Relaxed point defects in La2Ti2O7 (P21)

Each is one defect in a periodic cell, named by the atoms that it adds and removes. Nearby atoms may have rearranged, and its site needn't be the most stable one. Unless it was free, the lattice is the bulk crystal's, which may come from another functional.

One interstitial F atom (FLa16O56Ti16, charge +3), loosely relaxed in r2SCAN:
89
Lattice="7.784 -5.5638 -0.0024 7.784 5.5638 -0.0024 -1.9456 0 12.9324" pbc="T T T"
O 10.689 -1.502 0.725
O 2.915 -1.613 0.774
O 6.8 4.127 0.841
O 6.754 -1.429 0.896
La 12.707 -0.088 0.877
La 0.954 -0.063 1.008
La 8.695 -0.122 0.997
O 6.812 -4.098 1.122
La 4.827 -0.017 1.095
O 6.85 1.47 1.158
O 2.862 1.321 1.318
O 10.653 1.159 1.898
Ti 10.809 -2.711 2.177
Ti 6.611 -2.69 2.289
Ti 6.82 2.914 2.28
F 8.744 -2.332 2.428
O 4.847 3 2.442
O 4.813 -2.595 2.507
Ti 10.603 3.182 2.464
O 8.724 3.336 2.529
O 11.386 0.377 2.898
O 10.614 -0.707 3.419
O 3.117 -0.738 3.454
O 6.667 -0.888 3.599
O 6.571 4.687 3.623
O 6.936 -3.525 3.997
O 6.888 2.024 4.01
O 2.77 2.17 4.027
O 10.523 2.274 4.242
Ti 6.749 -5.206 4.917
Ti 6.783 0.341 4.916
Ti 2.884 0.408 4.942
La 4.862 3.164 5.03
La 4.875 -2.334 5.059
O 0.95 0.222 5.134
La 8.708 -2.363 5.209
O 8.721 0.239 5.227
Ti 10.643 0.549 5.151
O 4.826 0.711 5.191
O 12.606 0.757 5.24
La 8.625 3.265 5.2
O 10.895 -1.097 6.148
O 3.088 -1.066 6.211
O 6.549 -1.032 6.302
O 6.547 4.53 6.3
O 6.986 -3.799 6.648
O 2.704 1.716 6.645
O 10.498 1.616 6.736
O 6.927 1.768 6.67
O 8.727 -2.003 7.642
La 4.84 0.431 7.727
La 12.668 0.41 7.749
O 8.737 3.539 7.66
O 4.818 -2.603 7.812
La 0.941 0.449 7.918
La 8.664 0.443 7.929
O 4.823 2.987 7.851
Ti 2.878 -2.354 8.016
Ti 6.787 -2.382 7.982
Ti 10.659 -2.377 7.97
Ti 6.78 3.179 8.001
O 10.788 -0.644 8.797
O 3.027 -0.681 8.87
O 6.626 -0.688 8.891
O 6.679 4.878 8.892
O 7.139 -3.525 9.369
O 7.127 2.044 9.407
O 2.539 2.056 9.366
O 10.304 2.077 9.399
O 8.726 -0.019 10.393
O 0.959 0.058 10.43
O 4.849 0.689 10.401
O 12.616 0.693 10.358
Ti -1.003 0.287 10.618
Ti 2.92 0.293 10.64
Ti 6.795 0.257 10.627
Ti 10.69 0.276 10.551
La 8.744 3.072 11.323
La 8.737 -2.551 11.361
O 10.841 -1.202 11.623
O 3.02 -1.167 11.731
O 6.638 -1.208 11.715
O 6.675 4.383 11.713
La 4.821 -2.817 11.811
La 4.885 2.74 11.795
O 6.905 -4.067 12.029
O 10.498 1.46 12.024
O 6.996 1.448 12.089
O 2.793 1.493 12.065

One interstitial F atom (FLa16O56Ti16, atomic moments summing to 0.9 μB), loosely relaxed in r2SCAN:
89
Lattice="7.784 -5.5638 -0.0024 7.784 5.5638 -0.0024 -1.9456 0 12.9324" pbc="T T T"
O 3.034 -1.362 0.788
O 10.803 -1.354 0.787
O 6.684 -1.284 0.913
O 6.689 4.262 0.9
La 0.989 -0.018 1.012
O 6.883 -3.931 1.111
La 8.764 -0.023 1.059
O 6.928 1.589 1.173
O 2.787 1.519 1.268
O 10.571 1.492 1.316
La 4.845 0.249 1.438
La 12.626 0.218 1.358
Ti 10.702 -2.561 2.242
Ti 10.679 3.016 2.237
Ti 6.858 -2.525 2.283
Ti 6.851 3.046 2.297
O 4.85 -2.731 2.488
O 8.739 -2.079 2.528
O 4.835 2.75 2.473
O 8.747 3.412 2.503
F 0.533 0.618 3.179
O 3.259 -0.701 3.545
O 6.434 -0.676 3.525
O 11.045 -0.7 3.48
O 6.287 4.767 3.544
O 6.951 2.139 4.063
O 10.578 2.149 4.062
O 2.776 2.156 4.09
O 6.854 -3.307 4.152
Ti 6.92 -5.161 4.761
Ti 2.933 0.441 4.91
Ti 6.792 0.416 4.92
Ti 10.754 0.41 4.877
La 4.854 -2.31 4.983
La 4.874 3.268 4.975
O 8.76 0.227 5.084
La 8.774 -2.293 5.202
O 12.661 0.817 5.206
La 8.783 3.186 5.221
O 4.859 0.833 5.258
O 1.025 0.141 5.409
O 6.576 -0.997 6.245
O 10.939 -1.005 6.207
O 6.579 4.589 6.175
O 3.225 -1.011 6.266
O 7.031 -3.749 6.697
O 2.742 1.797 6.725
O 7.043 1.794 6.686
O 10.509 1.789 6.703
O 8.777 -1.923 7.661
La 4.874 0.477 7.738
La 12.68 0.452 7.662
O 8.776 3.624 7.659
O 4.874 -2.567 7.905
La 0.987 0.507 7.938
O 4.887 3.038 7.862
Ti 2.93 -2.346 8.038
Ti 6.837 -2.347 8
Ti 10.698 -2.336 8.028
La 8.771 0.496 7.953
Ti 6.842 3.216 7.999
O 10.849 -0.582 8.83
O 6.705 4.958 8.823
O 3.056 -0.598 8.852
O 6.691 -0.61 8.864
O 7.214 -3.456 9.392
O 2.572 2.141 9.443
O 7.194 2.108 9.389
O 10.321 2.131 9.435
O 8.769 0.053 10.431
O 4.877 0.706 10.396
O 12.656 0.719 10.371
O 0.989 0.064 10.456
Ti -1.009 0.287 10.598
Ti 6.789 0.274 10.635
Ti 2.921 0.255 10.674
Ti 10.719 0.252 10.653
La 8.782 -2.558 11.514
La 8.784 3.02 11.466
O 3.058 -1.261 11.602
O 10.851 -1.248 11.616
O 6.688 -1.178 11.75
O 6.676 4.368 11.663
La 4.844 -2.793 11.857
La 4.855 2.75 11.871
O 6.92 -4.064 11.995
O 6.94 1.5 12.027
O 2.82 1.444 12.138
O 10.59 1.448 12.11

One interstitial F atom (FLa16O56Ti16, charge +2, atomic moments summing to 0.9 μB), loosely relaxed in r2SCAN:
89
Lattice="7.784 -5.5638 -0.0024 7.784 5.5638 -0.0024 -1.9456 0 12.9324" pbc="T T T"
O 3.005 -1.274 0.844
O 6.682 -1.225 0.935
F 10.684 -1.245 0.87
O 6.706 4.338 0.924
La 0.956 0.011 1.083
O 6.927 -3.906 1.239
La 8.703 0.071 1.173
O 6.885 1.633 1.211
O 10.578 1.601 1.25
O 2.744 1.614 1.305
La 4.811 0.287 1.486
La 12.666 0.368 1.584
Ti 6.8 3.111 2.327
Ti 10.668 3.076 2.289
Ti 10.652 -2.558 2.404
Ti 6.824 -2.439 2.353
O 4.839 -2.719 2.509
O 4.808 2.898 2.486
O 8.726 3.47 2.535
O 8.74 -2.038 2.573
O 3.251 -0.673 3.542
O 11.022 -0.656 3.464
O 6.439 4.865 3.547
O 6.403 -0.702 3.568
O 6.923 -3.417 4.076
O 6.886 2.136 4.052
O 2.759 2.151 4.082
O 10.544 2.159 4.061
Ti 6.79 -5.142 4.949
Ti 10.69 0.421 4.902
La 4.843 -2.303 5.006
Ti 2.913 0.399 4.977
Ti 6.763 0.421 4.966
La 4.85 3.245 5.041
O 0.953 0.208 5.104
O 8.721 0.228 5.078
O 12.618 0.826 5.226
La 8.715 3.21 5.198
La 8.724 -2.329 5.252
O 4.822 0.818 5.304
O 10.887 -1.018 6.2
O 6.549 4.558 6.247
O 3.098 -1.053 6.259
O 6.574 -1.012 6.275
O 7.001 -3.805 6.697
O 2.661 1.76 6.71
O 6.996 1.77 6.674
O 10.455 1.762 6.699
O 8.731 -1.957 7.682
La 12.646 0.424 7.68
O 8.722 3.591 7.668
La 4.863 0.473 7.806
O 4.831 3.011 7.833
O 4.827 -2.574 7.854
Ti 2.894 -2.328 7.944
La 8.709 0.464 7.911
Ti 6.805 -2.377 8.017
Ti 10.667 -2.357 8.032
La 0.953 0.472 7.97
Ti 6.817 3.183 8.028
O 10.801 -0.592 8.828
O 6.663 -0.677 8.91
O 3.001 -0.628 8.851
O 6.651 4.906 8.882
O 7.186 -3.484 9.41
O 7.067 2.027 9.388
O 2.543 2.084 9.423
O 10.291 2.113 9.42
O 12.629 0.777 10.323
O 8.76 0.114 10.444
O 0.923 0.12 10.49
O 4.84 0.574 10.459
Ti 10.754 0.572 10.466
Ti -1.004 0.179 10.636
Ti 2.971 0.146 10.688
Ti 6.889 0.166 10.668
O 10.937 -1.292 11.26
La 8.73 -2.844 11.383
O 3.013 -1.377 11.597
La 8.756 2.936 11.718
O 6.65 4.309 11.748
O 6.792 -1.262 11.808
La 4.888 2.605 11.886
O 6.875 -4.136 12.043
La 4.897 -2.768 11.953
O 2.809 1.348 12.14
O 6.888 1.413 12.083
O 10.645 1.361 12.139
O 10.665 -1.424 12.571

One interstitial Cl atom (ClLa16O56Ti16, charge -1), loosely relaxed in r2SCAN:
89
Lattice="7.784 -5.5638 -0.0024 7.784 5.5638 -0.0024 -1.9456 0 12.9324" pbc="T T T"
La 4.844 -0.016 0.72
O 2.986 -1.527 0.773
O 10.685 -1.44 0.751
O 6.743 -1.467 0.909
O 6.84 4.189 0.875
O 6.89 -4.173 1.104
O 6.741 1.493 1.115
La 12.636 0.001 1.157
O 10.623 1.279 1.287
O 3.013 1.37 1.302
La 1.06 -0.086 1.376
La 8.701 -0.1 1.379
Ti 6.776 -2.778 2.229
Ti 10.699 -2.667 2.191
Ti 10.716 2.785 2.185
Ti 6.812 2.922 2.234
O 4.874 -2.942 2.435
O 8.782 -2.584 2.351
O 8.751 2.987 2.36
O 4.872 3.32 2.51
Cl 4.888 -0.252 3.447
O 10.511 -0.664 3.554
O 2.225 -0.558 3.552
O 7.552 -0.552 3.577
O 7.014 4.901 3.563
O 6.905 -3.358 4.099
O 2.895 2.221 4.065
O 6.859 2.219 4.068
O 10.637 2.206 4.09
Ti 2.935 0.499 4.918
Ti 6.84 0.498 4.936
Ti 10.655 0.475 4.947
Ti 6.876 -5.099 4.963
La 8.781 -2.138 4.997
La 4.867 3.368 4.987
La 8.777 3.433 4.99
O 12.655 0.582 5.062
La 4.874 -2.536 5.233
O 0.951 0.575 5.429
O 8.804 0.587 5.45
O 4.882 1.124 5.525
O 3.199 -0.984 6.103
O 6.549 -0.966 6.134
O 10.889 -0.983 6.27
O 6.646 4.582 6.27
O 2.777 1.817 6.74
O 10.834 1.818 6.747
O 6.695 -3.748 6.751
O 6.974 1.808 6.78
O 8.709 -1.956 7.556
O 8.821 3.614 7.559
La 4.909 0.496 7.714
La 12.665 0.382 7.795
Ti 10.678 -2.316 7.933
La 0.929 0.592 7.903
La 8.793 0.576 7.939
O 4.873 3.181 7.93
Ti 2.922 -2.281 8.002
O 4.872 -2.261 7.989
Ti 6.834 -2.263 8.035
Ti 6.871 3.26 7.974
O 2.969 -0.481 8.747
O 6.798 -0.511 8.841
O 10.759 -0.572 8.897
O 6.764 5.005 8.883
O 7.191 -3.36 9.436
O 2.493 2.17 9.379
O 7.257 2.211 9.435
O 10.346 2.188 9.416
O 4.885 0.788 10.32
O 12.664 0.685 10.392
O 0.993 0.11 10.457
O 8.767 0.148 10.518
Ti 2.98 0.374 10.475
Ti -0.9 0.275 10.696
Ti 6.825 0.32 10.673
Ti 10.744 0.296 10.662
La 8.755 -2.489 11.428
La 8.773 2.988 11.387
O 3.123 -1.149 11.513
O 6.644 -1.174 11.676
O 10.843 -1.152 11.738
O 6.749 4.368 11.725
La 4.917 -2.836 11.795
La 4.919 2.831 11.813
O 2.839 1.581 11.928
O 6.975 -4.047 12.075
O 6.905 1.521 12.074
O 10.621 1.536 12.079

One interstitial Cl atom (ClLa16O56Ti16, charge +1), loosely relaxed in r2SCAN:
89
Lattice="7.784 -5.5638 -0.0024 7.784 5.5638 -0.0024 -1.9456 0 12.9324" pbc="T T T"
O 2.901 -1.463 0.762
O 10.755 -1.538 0.764
La 12.536 0.05 0.842
O 6.77 -1.382 0.892
O 6.655 4.066 0.936
La 0.904 -0.154 1.137
La 8.786 -0.109 1.116
O 6.857 1.36 1.061
O 6.824 -4.05 1.19
La 4.772 0.013 1.263
O 10.657 1.342 1.338
O 2.708 1.313 1.396
Ti 6.761 2.715 2.208
Ti 10.64 2.884 2.221
Ti 10.7 -2.728 2.251
Ti 6.797 -2.597 2.299
O 8.718 3.074 2.391
O 4.838 -2.433 2.489
O 4.827 2.542 2.46
O 8.767 -2.168 2.563
Cl 13.528 -0.478 3.397
O 6.597 -0.674 3.549
O 7.445 5.152 3.52
O 2.862 -0.752 3.609
O 11.266 -0.692 3.607
O 6.884 -3.363 4.131
O 2.748 2.137 4.132
O 10.609 2.149 4.072
O 6.876 2.204 4.105
La 4.825 -2.181 4.946
Ti 6.829 0.433 4.941
Ti 2.873 0.42 4.979
Ti 10.8 0.479 4.986
La 8.756 -2.214 5.149
O 8.779 0.271 5.09
La 8.76 3.31 5.099
Ti 6.866 -4.949 5.241
O 4.83 0.666 5.218
La 4.763 3.072 5.183
O 0.998 0.376 5.475
O 12.603 1.016 5.464
O 6.514 4.558 6.17
O 3.127 -1.026 6.317
O 6.638 -1.019 6.269
O 10.905 -1.003 6.271
O 6.925 1.78 6.701
O 10.413 1.789 6.702
O 7.001 -3.823 6.771
O 2.862 1.797 6.762
O 8.716 3.65 7.631
O 8.751 -1.982 7.676
La 4.845 0.442 7.779
La 12.621 0.49 7.805
O 4.855 -2.517 7.891
La 8.719 0.505 7.902
O 4.863 3.08 7.928
Ti 2.874 -2.328 7.962
Ti 6.804 -2.298 8.047
Ti 10.68 -2.332 8.038
La 1.018 0.526 8.031
Ti 6.83 3.24 8.014
O 3.018 -0.623 8.925
O 6.673 -0.618 8.896
O 10.785 -0.583 8.852
O 6.702 4.981 8.859
O 7.166 -3.426 9.44
O 7.164 2.124 9.409
O 10.294 2.1 9.37
O 2.55 2.138 9.471
O 8.731 0.078 10.425
O 4.848 0.699 10.422
O 12.627 0.742 10.37
O 0.951 0.062 10.503
Ti 10.696 0.346 10.558
Ti -1.005 0.304 10.667
Ti 2.935 0.273 10.709
Ti 6.823 0.309 10.675
La 8.749 -2.561 11.427
La 8.735 3.088 11.416
O 10.821 -1.126 11.647
O 6.607 4.389 11.726
O 3.033 -1.176 11.764
O 6.693 -1.166 11.754
La 4.829 2.756 11.799
La 4.861 -2.769 11.862
O 10.557 1.562 12.001
O 6.895 -4.067 12.07
O 2.769 1.498 12.126
O 6.934 1.525 12.053

One interstitial Cl atom (ClLa16O56Ti16, charge +3), loosely relaxed in r2SCAN:
89
Lattice="7.784 -5.5638 -0.0024 7.784 5.5638 -0.0024 -1.9456 0 12.9324" pbc="T T T"
Cl 3.868 2.529 0.091
O 6.722 -1.269 0.936
O 3.093 -1.24 0.864
O 10.85 -1.249 0.926
O 6.682 4.361 0.895
La 1.014 0.009 1.043
La 8.753 0.046 0.957
O 7.025 -3.939 1.199
O 10.572 1.622 1.219
O 3.009 1.714 1.203
O 6.895 1.656 1.17
La 12.665 0.372 1.54
La 4.976 0.082 1.799
Ti 6.872 -2.507 2.339
Ti 6.779 3.106 2.296
Ti 10.641 3.076 2.276
O 4.914 -2.701 2.475
O 8.785 3.536 2.506
Ti 10.678 -2.193 2.555
O 8.796 -2.004 2.608
O 4.902 2.907 2.605
O 3.308 -0.697 3.537
O 6.464 -0.751 3.601
O 11.106 -0.671 3.564
O 6.487 4.839 3.586
O 6.96 -3.459 4.044
O 2.789 2.132 4.042
O 6.994 2.082 4.012
O 10.588 2.124 4.047
Ti 6.807 -5.145 4.956
La 4.857 -2.315 4.979
Ti 2.935 0.414 4.963
Ti 6.847 0.449 4.965
O 0.99 0.193 5.094
O 8.773 0.171 5.12
Ti 10.719 0.477 5.068
La 4.92 3.248 5.058
La 8.764 3.247 5.157
La 8.756 -2.357 5.257
O 4.882 0.802 5.27
O 12.655 0.799 5.323
O 10.889 -1.076 6.246
O 3.119 -1.041 6.233
O 6.611 -1.042 6.309
O 6.637 4.543 6.304
O 7.087 -3.798 6.607
O 7.028 1.746 6.617
O 2.682 1.729 6.676
O 10.459 1.694 6.669
O 4.833 -2.612 7.718
La 4.875 0.451 7.726
O 8.771 3.524 7.687
O 8.734 -2.002 7.823
La 12.66 0.421 7.835
O 4.863 2.97 7.79
Ti 6.721 -2.375 7.859
La 0.948 0.415 7.883
Ti 2.885 -2.405 8.009
Ti 10.711 -2.38 7.977
La 8.735 0.471 7.951
Ti 6.826 3.19 7.981
O 3.075 -0.665 8.84
O 10.82 -0.675 8.869
O 6.678 4.818 8.929
O 6.653 -0.79 8.978
O 7 -3.635 9.245
O 7.065 1.953 9.298
O 2.568 2.036 9.378
O 10.47 2.024 9.392
O 0.997 0.045 10.39
O 8.745 0.152 10.413
O 4.792 0.783 10.416
O 12.659 0.557 10.509
La 8.497 -2.278 10.584
Ti 2.878 0.162 10.556
Ti 6.648 0.397 10.595
Ti 10.703 0.227 10.707
Ti -0.975 0.262 10.66
O 10.667 -1.412 11.485
O 3.096 -1.308 11.521
O 6.653 -1.095 11.709
La 8.832 2.977 11.708
O 6.758 4.399 11.845
O 7.042 -3.998 11.941
La 4.896 -2.814 11.913
La 4.87 2.902 11.875
O 6.868 1.575 12.006
O 10.655 1.384 12.186
O 2.752 1.278 12.332

One interstitial Cl atom (ClLa16O56Ti16, atomic moments summing to 0.9 μB), loosely relaxed in r2SCAN:
89
Lattice="7.784 -5.5638 -0.0024 7.784 5.5638 -0.0024 -1.9456 0 12.9324" pbc="T T T"
O 2.89 -1.467 0.769
O 10.747 -1.538 0.767
La 12.542 0.042 0.817
O 6.746 -1.385 0.89
O 6.671 4.043 0.858
O 6.795 -4.065 1.141
La 8.768 -0.123 1.149
O 6.844 1.358 1.088
La 0.896 -0.144 1.168
La 4.769 0.013 1.248
O 2.723 1.296 1.383
O 10.653 1.331 1.356
Ti 10.662 -2.732 2.247
Ti 6.734 2.747 2.202
Ti 10.625 2.882 2.23
Ti 6.771 -2.632 2.277
O 8.696 3.104 2.387
O 4.825 -2.447 2.492
O 8.721 -2.294 2.479
O 4.804 2.569 2.466
Cl 13.532 -0.517 3.326
O 2.954 -0.793 3.641
O 6.69 -0.681 3.56
O 10.728 -0.827 3.671
O 0.229 -0.246 3.739
O 6.869 -3.336 4.125
O 2.748 2.091 4.118
O 10.571 2.115 4.065
O 6.881 2.191 4.098
La 4.816 -2.261 4.965
Ti 2.906 0.407 4.985
Ti 6.802 0.433 4.957
Ti 10.727 0.435 4.965
Ti 6.897 -5.004 5.129
La 8.768 -2.184 5.072
La 4.765 3.1 5.142
La 8.757 3.303 5.115
O 4.844 0.69 5.201
O 8.73 0.324 5.266
O 12.584 0.927 5.376
O 1.055 0.499 5.601
O 6.554 4.539 6.141
O 3.163 -1.03 6.332
O 6.575 -1.024 6.282
O 10.941 -1.013 6.31
O 6.878 1.791 6.731
O 10.463 1.798 6.732
O 6.922 -3.834 6.753
O 2.956 1.801 6.784
O 8.755 -2.002 7.62
O 8.72 3.654 7.628
La 12.631 0.472 7.735
La 4.855 0.442 7.785
O 4.846 -2.522 7.947
La 8.715 0.507 7.896
Ti 2.877 -2.324 7.976
Ti 6.804 -2.318 8.005
Ti 10.696 -2.315 8.018
La 1.01 0.571 8.034
O 4.879 3.137 7.991
Ti 6.831 3.253 8.024
O 10.766 -0.553 8.845
O 6.722 5.011 8.848
O 3.004 -0.601 8.929
O 6.695 -0.623 8.896
O 7.198 -3.412 9.433
O 7.172 2.139 9.426
O 10.259 2.124 9.398
O 2.543 2.164 9.473
O 8.729 0.078 10.439
O 4.852 0.687 10.416
O 12.627 0.758 10.354
O 0.952 0.081 10.516
Ti 10.712 0.363 10.539
Ti -1.004 0.317 10.659
Ti 2.935 0.284 10.702
Ti 6.836 0.301 10.678
La 8.751 -2.557 11.405
La 8.728 3.089 11.414
O 10.826 -1.121 11.62
O 6.612 4.397 11.703
La 4.859 -2.756 11.849
O 3.024 -1.166 11.762
O 6.693 -1.167 11.765
La 4.84 2.756 11.767
O 10.556 1.572 11.996
O 6.889 -4.054 12.064
O 2.776 1.511 12.124
O 6.932 1.516 12.066

One interstitial Cl atom (ClLa16O56Ti16, charge +2, atomic moments summing to 0.9 μB), loosely relaxed in r2SCAN:
89
Lattice="7.784 -5.5638 -0.0024 7.784 5.5638 -0.0024 -1.9456 0 12.9324" pbc="T T T"
O 3.047 -1.207 0.826
O 6.804 -1.168 0.911
O 6.607 4.396 0.911
La 0.97 0.041 1.062
O 7.007 -3.848 1.208
O 10.833 -1.003 1.202
O 6.921 1.715 1.238
O 10.532 1.713 1.245
La 4.881 0.312 1.449
O 2.749 1.621 1.362
La 12.699 0.493 1.651
Ti 6.88 -2.349 2.291
La 8.699 0.469 2.277
Ti 6.738 3.218 2.324
Ti 10.694 3.208 2.284
Ti 10.682 -2.555 2.442
O 4.886 -2.638 2.46
O 8.751 3.513 2.514
O 4.844 2.826 2.553
O 8.771 -1.986 2.725
O 3.289 -0.688 3.546
O 6.47 -0.609 3.483
O 11.102 -0.646 3.56
O 6.415 4.859 3.588
O 6.891 -3.433 4.047
O 7.024 2.1 3.978
O 10.538 2.099 3.98
O 2.805 2.177 4.135
O 8.758 0.194 4.904
Ti 6.809 -5.091 4.981
La 4.857 -2.303 4.98
O 0.976 0.212 5.038
Ti 2.912 0.414 4.976
Ti 6.75 0.454 5.001
Ti 10.729 0.461 5.035
La 4.882 3.293 5.042
La 8.725 -2.348 5.245
La 8.758 3.253 5.191
O 4.865 0.828 5.289
O 12.647 0.81 5.33
O 6.64 -1.064 6.184
O 3.11 -1.03 6.226
O 10.846 -1.048 6.238
O 6.655 4.514 6.264
O 7.081 -3.838 6.64
O 7.074 1.726 6.591
O 10.432 1.721 6.618
O 2.653 1.715 6.676
O 4.868 -2.575 7.697
O 8.749 -1.991 7.734
O 4.856 2.995 7.704
O 8.761 3.511 7.699
La 4.826 0.466 7.776
La 0.965 0.411 7.931
La 12.635 0.488 7.861
Ti 6.812 3.2 7.917
Ti 2.918 -2.383 8.003
Ti 6.808 -2.365 7.959
Ti 10.688 -2.371 7.96
La 8.767 0.466 7.982
O 6.668 -0.669 8.797
O 3.043 -0.696 8.856
O 10.816 -0.687 8.871
O 6.674 4.836 8.883
O 7.052 -3.584 9.298
O 2.647 2.015 9.334
O 6.989 1.968 9.264
O 10.568 1.992 9.33
O 0.984 0.146 10.412
O 8.754 0.328 10.428
O 4.821 0.627 10.371
Ti 6.727 0.448 10.531
O 12.647 0.519 10.47
Ti -1.035 0.117 10.665
Ti 2.94 0.095 10.691
Ti 10.66 0.161 10.721
La 8.805 -2.93 11.055
O 6.722 -1.341 11.341
O 10.632 -1.421 11.533
O 3.02 -1.413 11.611
La 8.776 2.793 11.846
O 6.729 4.286 11.814
La 4.864 -2.875 11.901
La 4.765 2.76 11.947
O 6.93 -4.149 11.99
O 6.801 1.501 11.98
O 2.814 1.325 12.127
O 10.675 1.336 12.217
Cl 7.592 -1.163 12.915

One interstitial Zn atom (La16O56Ti16Zn, charge +2), relaxed in r2SCAN:
89
Lattice="7.784 -5.5638 -0.0024 7.784 5.5638 -0.0024 -1.9456 0 12.9324" pbc="T T T"
Zn 4.959 3.213 0.336
O 10.982 -1.434 0.763
O 2.993 -1.337 0.811
O 6.726 -1.302 0.897
O 6.565 4.211 0.899
La 0.915 -0.057 0.978
La 8.806 -0.021 0.961
O 6.938 -3.958 1.215
O 10.554 1.564 1.265
O 2.726 1.414 1.408
O 7.014 1.434 1.419
La 4.866 0.161 1.471
La 12.64 0.41 1.688
Ti 10.627 -2.616 2.272
Ti 6.868 -2.486 2.316
Ti 6.924 2.961 2.315
Ti 10.662 3.064 2.266
O 4.866 2.698 2.419
O 4.859 -2.718 2.473
O 8.782 -2.065 2.515
O 8.756 3.512 2.541
O 3.294 -0.724 3.542
O 11.083 -0.687 3.522
O 6.448 -0.74 3.567
O 6.423 4.857 3.566
O 6.95 -3.446 4.05
O 10.568 2.124 4.059
O 2.792 2.161 4.09
O 6.952 2.161 4.115
Ti 6.807 -5.153 4.949
Ti 2.946 0.41 4.925
Ti 6.796 0.411 4.939
Ti 10.718 0.415 4.929
La 4.868 3.264 4.926
La 4.853 -2.314 4.985
O 0.977 0.202 5.115
O 8.756 0.199 5.125
La 8.76 -2.337 5.205
O 4.869 0.828 5.249
La 8.79 3.227 5.223
O 12.644 0.826 5.263
O 10.955 -1.044 6.247
O 3.149 -1.004 6.255
O 6.572 -1.035 6.255
O 6.566 4.531 6.279
O 7.035 -3.79 6.679
O 2.718 1.769 6.718
O 7.009 1.752 6.719
O 10.482 1.772 6.735
O 8.755 -1.946 7.687
La 4.838 0.423 7.716
La 12.645 0.474 7.731
O 8.763 3.608 7.681
O 4.853 -2.538 7.862
Ti 6.794 -2.327 7.941
La 0.986 0.486 7.944
Ti 10.684 -2.316 7.959
La 8.767 0.495 7.961
O 4.87 3.009 8.036
Ti 6.852 3.22 7.952
Ti 2.901 -2.344 8.068
O 2.998 -0.613 8.913
O 6.702 -0.632 8.864
O 10.829 -0.599 8.866
O 6.679 4.918 8.915
O 7.125 -3.47 9.362
O 7.123 2.14 9.431
O 2.617 2.187 9.443
O 10.37 2.113 9.484
O 4.842 0.695 10.271
O 12.64 0.654 10.433
O 8.739 0.124 10.476
O 0.998 0.302 10.469
Ti 6.762 0.306 10.613
Ti -0.969 0.365 10.619
Ti 2.918 0.308 10.723
Ti 10.706 0.311 10.69
La 4.983 3.006 10.799
La 8.67 -2.518 11.131
O 10.839 -1.326 11.491
O 3.002 -1.186 11.689
O 6.678 -1.165 11.702
La 8.757 2.933 11.653
O 6.734 4.422 11.693
La 4.818 -2.774 11.895
O 6.911 -3.991 12.021
O 6.759 1.563 11.974
O 10.617 1.414 12.192
O 2.925 1.592 12.169

One interstitial Zn atom (La16O56Ti16Zn), loosely relaxed in r2SCAN:
89
Lattice="7.784 -5.5638 -0.0024 7.784 5.5638 -0.0024 -1.9456 0 12.9324" pbc="T T T"
O 10.801 -1.41 0.749
O 3.013 -1.398 0.762
La 0.934 -0.154 0.783
O 6.688 -1.325 0.927
O 6.649 4.202 0.858
O 6.881 -3.99 1.03
La 8.739 -0.056 1.067
O 6.911 1.555 1.198
La 12.622 0.212 1.33
O 10.553 1.455 1.343
La 4.812 0.196 1.483
O 2.651 1.416 1.495
Ti 10.743 -2.526 2.235
Ti 10.698 2.99 2.228
Ti 6.867 -2.613 2.269
Ti 6.859 3.034 2.305
O 4.854 -2.762 2.463
O 8.741 -2.087 2.546
O 4.817 2.722 2.479
O 8.735 3.435 2.486
Zn 1.119 1.07 3.254
O 11.03 -0.724 3.479
O 6.401 -0.628 3.541
O 6.296 4.779 3.485
O 3.299 -0.668 3.619
O 2.68 2.115 4.121
O 6.942 2.168 4.073
O 10.564 2.164 4.058
O 6.88 -3.262 4.157
Ti 6.863 -5.156 4.772
Ti 6.793 0.447 4.932
Ti 10.756 0.438 4.861
La 4.867 -2.307 4.965
La 4.861 3.308 4.969
O 8.759 0.26 5.074
Ti 3.041 0.412 5.085
O 12.646 0.815 5.178
La 8.775 3.212 5.213
La 8.756 -2.183 5.286
O 1.053 0.168 5.316
O 4.891 0.896 5.326
O 6.599 4.537 6.148
O 10.91 -0.992 6.204
O 3.254 -1.011 6.33
O 6.598 -0.99 6.256
O 7.026 -3.763 6.706
O 7.071 1.79 6.69
O 10.512 1.794 6.703
O 2.756 1.781 6.758
La 12.658 0.452 7.623
O 8.783 -1.93 7.696
O 8.781 3.634 7.661
La 4.897 0.488 7.811
O 4.883 -2.586 7.933
La 0.996 0.499 7.917
O 4.887 3.049 7.851
Ti 6.818 -2.365 7.998
Ti 2.926 -2.337 8.031
Ti 10.708 -2.332 8.041
La 8.771 0.512 7.961
Ti 6.846 3.226 7.962
O 10.846 -0.579 8.828
O 6.699 4.983 8.767
O 3.065 -0.603 8.881
O 6.696 -0.628 8.886
O 7.238 -3.468 9.392
O 7.17 2.102 9.368
O 10.301 2.13 9.431
O 2.593 2.148 9.465
O 12.648 0.745 10.338
O 0.979 0.033 10.421
O 8.761 0.066 10.438
O 4.865 0.679 10.427
Ti -1.037 0.308 10.51
Ti 6.78 0.273 10.645
Ti 10.715 0.265 10.64
Ti 2.875 0.229 10.694
La 8.771 -2.535 11.41
La 8.771 2.991 11.398
O 6.625 4.342 11.545
O 3.034 -1.281 11.621
O 10.848 -1.244 11.584
O 6.687 -1.185 11.748
La 4.839 -2.784 11.848
O 6.949 -4.084 11.949
La 4.795 2.693 11.864
O 6.926 1.501 12.034
O 10.577 1.448 12.1
O 2.741 1.423 12.167
